Relaxed structures from a DFT study of cleavage through a sheet of Se on Cu sites in the (111) plane of Cu (Fm-3m); 4.52 Se per nm² or 1 per 4 primitive cells of the plane, neutral cell, cut between atomic planes 2.06 Å apart

They can include metastable forms, forms that only their symmetry keeps from distorting, and reference structures, such as a clean host or a free molecule. Many lattices were held, and may come from another functional. Learned potentials proposed many of the starting structures, and made any amorphous part.

A slab (27 Cu and 1 Se atoms), relaxed in r2SCAN with the first 4 atoms held:
28
Lattice="5.0534 0 0 2.5267 4.3764 0 0 0 24.9" pbc="T T F"
Cu 1.265 0.729 12.439
Cu 3.792 0.729 12.439
Cu 2.528 2.917 12.439
Cu 5.055 2.917 12.439
Cu 1.265 0.729 6.286
Cu 3.792 0.727 6.293
Cu 2.527 2.917 6.293
Cu 5.056 2.918 6.293
Cu 2.527 1.457 8.333
Cu 5.056 1.457 8.333
Cu 3.791 3.648 8.333
Cu 6.318 3.646 8.334
Cu 1.265 2.189 10.386
Cu 3.792 2.187 10.381
Cu 2.527 4.375 10.386
Cu 5.056 4.375 10.386
Cu 2.522 1.459 14.493
Cu 5.057 1.452 14.493
Cu 6.318 3.646 14.493
Cu 3.796 3.651 14.493
Cu 3.792 2.187 16.532
Cu 2.537 0.018 16.551
Cu 6.297 2.185 16.551
Cu 2.54 4.359 16.551
Cu 3.884 0.726 18.583
Cu 2.48 2.838 18.583
Cu 5.011 2.998 18.583
Se 1.265 0.729 19.34

A periodic cell of the crystal with a sheet of the guest (Cu27Se), relaxed in r2SCAN with its height free:
{"group": "R-3m", "cell": {"a": 5.053, "c": 43.895}, "sites": [["Cu", "6c", 0, 0, 0.1432], ["Cu", "6c", 0, 0, 0.2842], ["Cu", "6c", 0, 0, 0.4299], ["Cu", "9e", 0, 0.5, 0], ["Cu", "18h", 0.0001, 0.5, 0.1432], ["Cu", "18h", 0.0002, 0.5001, 0.5704], ["Cu", "18h", 0.0054, 0.5027, 0.2837], ["Se", "3a", 0, 0, 0]]}
